Relaxed surfaces of Ba4Cu2Sc2O9 (Pmmm)

Miller indices refer to the conventional cell with roughly a = 8.2 Å, b = 4.1 Å, c = 8.0 Å. A slab's termination, or an adsorbate's site, needn't be the most stable one. Unless it was free, the lattice is the bulk crystal's, which may come from another functional.

A (001) slab (16 Ba, 8 Cu, 36 O and 8 Sc atoms, net moment 4.7 μB), relaxed in r2SCAN:
68
Lattice="8.2338 0 0 4.1169 8.2623 0 0 0 31.693" pbc="T T F"
O 4.077 6.27 7.014
Cu 4.064 4.925 8.123
Cu 4.064 7.62 8.116
O 8.178 0.37 9.534
O 4.061 3.942 9.561
O 8.18 4.254 9.825
O 8.18 8.255 9.764
Ba 1.995 2.16 9.929
Ba 6.129 2.16 9.929
Ba 6.349 6.253 9.988
Ba 10.011 6.253 9.989
O 4.062 6.272 11.632
O 1.991 0.075 11.825
Sc 4.062 0.113 11.763
O 6.134 0.075 11.826
Sc 8.179 0.056 11.794
Sc 8.179 4.169 11.845
O 8.179 2.112 11.909
O 4.062 2.163 11.891
Sc 4.062 4.224 11.851
O 6.108 4.208 11.905
O 10.251 4.208 11.906
O 8.179 6.276 11.982
Ba 1.999 2.022 13.727
Ba 6.126 2.022 13.727
Ba 6.144 6.391 13.733
Ba 10.214 6.391 13.733
O 4.063 4.313 14.045
O 12.296 8.253 13.98
O 4.062 0.108 14.064
O 8.179 4.15 14.186
O 2.004 0.068 15.847
O 6.121 0.068 15.846
Cu 8.179 0.058 15.818
Cu 4.062 4.227 15.78
Cu 4.062 0.058 15.875
Cu 8.179 4.227 15.913
O 4.062 4.15 17.507
O 8.179 0.108 17.629
O 8.18 4.313 17.648
O 8.18 8.253 17.713
Ba 2.009 2.022 17.966
Ba 6.116 2.022 17.966
Ba 6.097 6.391 17.96
Ba 10.261 6.391 17.96
O 4.062 6.276 19.711
O 4.062 2.112 19.784
O 8.179 2.163 19.802
Sc 4.062 4.169 19.848
O 6.134 4.208 19.786
Sc 8.179 4.224 19.842
O 10.225 4.208 19.788
O 2.017 0.075 19.867
Sc 4.062 0.056 19.899
O 6.108 0.075 19.868
Sc 8.179 0.113 19.93
O 8.179 6.272 20.061
Ba 5.894 6.253 21.704
Ba 10.466 6.253 21.705
Ba 2.012 2.16 21.764
Ba 6.112 2.16 21.764
O 4.063 4.254 21.868
O 12.297 8.255 21.929
O 8.178 3.942 22.131
O 4.061 0.37 22.159
Cu 8.181 4.925 23.57
Cu 8.181 7.62 23.577
O 8.194 6.27 24.679

A (001) slab (8 Ba, 4 Cu, 18 O and 4 Sc atoms, net moment 1.7 μB), relaxed in r2SCAN with the first 16 atoms held:
34
Lattice="4.1169 0 0 0 8.2623 0 0 0 29.8106" pbc="T T F"
O 0 0 11.814
Ba 2.058 1.97 12.082
Ba 2.058 6.292 12.082
Sc 0 0 13.964
O 2.058 0 13.964
O 0 2.063 13.964
Sc 0 4.131 13.964
O 2.058 4.131 13.964
O 0 6.199 13.964
Ba 2.058 1.97 15.846
Ba 2.058 6.292 15.846
O 0 0 16.114
O 0 4.131 16.188
Cu 0 0 17.937
O 2.058 0 17.937
Cu 0 4.131 17.937
O 0 0 8.029
O 0 4.131 8.12
Ba 2.058 1.93 8.161
Ba 2.058 6.332 8.161
O 2.058 0 9.87
Cu 0 4.131 9.921
Cu 0 0 9.955
O 0 4.131 11.682
O 0 4.131 19.676
O 0 0 19.773
Ba 2.058 1.957 20.065
Ba 2.058 6.306 20.065
O 2.058 4.131 21.734
O 0 2.069 21.835
Sc 0 4.131 21.786
O 0 6.194 21.835
Sc 0 0 21.883
O 2.058 0 21.908

A (100) slab (8 Ba, 4 Cu, 18 O and 4 Sc atoms, net moment 1.5 μB), relaxed in r2SCAN with the first 17 atoms held:
34
Lattice="4.1169 0 0 0 7.9465 0 0 0 30.2568" pbc="T T F"
Ba 2.058 2.091 11.934
Ba 2.058 5.856 11.934
O 0 3.973 12.027
Cu 0 0 14.094
O 0 1.749 14.094
Sc 0 3.973 14.094
O 2.058 3.973 14.094
O 0 6.197 14.094
O 0 3.973 16.162
Ba 2.058 2.091 16.255
Ba 2.058 5.856 16.255
Cu 0 0 18.226
O 2.058 0 18.226
O 0 1.823 18.226
Sc 0 3.973 18.226
O 2.058 3.973 18.226
O 0 6.123 18.226
O 0 3.973 7.81
Ba 2.058 2.142 8.127
Ba 2.058 5.805 8.127
O 2.058 0 9.714
Cu 0 0 9.819
O 0 1.859 9.852
O 2.058 3.973 9.914
O 0 6.087 9.852
Sc 0 3.973 9.961
Ba 2.058 2.065 20.215
Ba 2.058 5.881 20.215
O 0 3.973 20.306
O 0 1.727 22.144
O 0 6.22 22.144
Cu 0 0 22.259
Sc 0 3.973 22.268
O 2.058 3.973 22.344

A (201) slab (12 Ba, 6 Cu, 27 O and 6 Sc atoms, net moment 1.6 μB), relaxed in r2SCAN with the first 17 atoms held:
51
Lattice="4.1169 0 0 0 17.9123 0 0 0 25.9164" pbc="T T F"
Sc 0 1.62 11.565
O 2.058 1.62 11.565
Sc 0 10.576 11.565
O 2.058 10.576 11.565
Ba 2.058 7.997 12.445
O 0 3.593 12.591
O 0 12.484 12.557
Ba 2.058 16.865 12.614
O 0 0.666 13.4
Cu 0 5.145 13.398
O 0 9.624 13.396
Cu 0 14.101 13.398
O 2.058 14.101 13.398
O 0 6.697 14.205
Ba 2.058 11.337 14.182
O 0 15.719 14.239
Ba 2.058 2.293 14.351
O 2.058 3.314 7.705
O 2.058 12.338 7.747
Sc 0 3.726 8.062
Sc 0 12.697 8.138
Ba 2.058 0.884 9.01
Ba 2.058 9.709 9.027
O 0 5.296 9.172
O 0 14.286 9.283
O 0 2.478 9.577
O 0 11.401 9.604
Cu 0 7.003 9.831
Cu 0 15.973 9.836
O 2.058 7.032 9.974
O 0 17.653 10.443
O 0 8.712 10.501
Ba 2.058 4.363 10.649
Ba 2.058 13.225 10.81
Sc 0 8.536 15.198
O 2.058 17.652 15.237
O 2.058 8.673 15.28
Sc 0 17.594 15.253
O 0 1.646 16.18
O 0 10.6 16.194
Ba 2.058 15.116 16.267
Ba 2.058 5.966 16.616
O 2.058 3.234 16.827
Cu 0 3.299 16.934
Cu 0 12.19 16.865
O 0 8.004 17.228
O 0 16.96 17.197
O 0 13.816 17.304
O 0 4.905 17.617
Ba 2.058 0.652 17.713
Ba 2.058 9.422 17.696

A (010) slab (12 Ba, 6 Cu, 27 O and 6 Sc atoms, net moment 2 μB), relaxed in r2SCAN with the first 17 atoms held:
51
Lattice="7.9465 0 0 0 8.2623 0 0 0 26.0922" pbc="T T F"
Cu 0 0 12.017
O 1.823 0 12.017
Sc 3.973 0 12.017
O 6.123 0 12.017
O 3.973 2.063 12.017
Cu 0 4.131 12.017
O 1.749 4.131 12.017
Sc 3.973 4.131 12.017
O 6.197 4.131 12.017
O 3.973 6.199 12.017
O 0 0 14.075
O 3.973 0 14.075
Ba 2.091 1.97 14.075
Ba 5.856 1.97 14.075
O 3.973 4.131 14.075
Ba 2.091 6.292 14.075
Ba 5.856 6.292 14.075
Sc 3.973 0 7.915
O 3.973 2.069 7.936
O 3.973 6.193 7.936
O 1.774 0 7.97
O 6.172 0 7.97
Cu 0 4.131 7.975
Sc 3.973 4.131 7.985
O 1.733 4.131 8.085
O 6.213 4.131 8.085
Cu 0 0 8.155
O 3.973 0 9.917
Ba 2.082 2.002 9.916
Ba 5.864 2.002 9.916
O 3.973 4.131 9.947
Ba 2.082 6.26 9.916
Ba 5.864 6.26 9.916
O 0 0 10.091
Cu 0 0 16.114
O 1.862 0 16.146
Sc 3.973 0 16.105
O 6.085 0 16.146
O 3.973 2.054 16.211
Sc 3.973 4.131 16.172
O 3.973 6.209 16.211
Cu 0 4.131 16.285
O 1.778 4.131 16.299
O 6.169 4.131 16.299
Ba 2.128 1.943 18.047
Ba 5.819 1.943 18.047
Ba 2.128 6.319 18.047
Ba 5.819 6.319 18.047
O 0 0 18.073
O 3.973 0 18.308
O 3.973 4.131 18.304
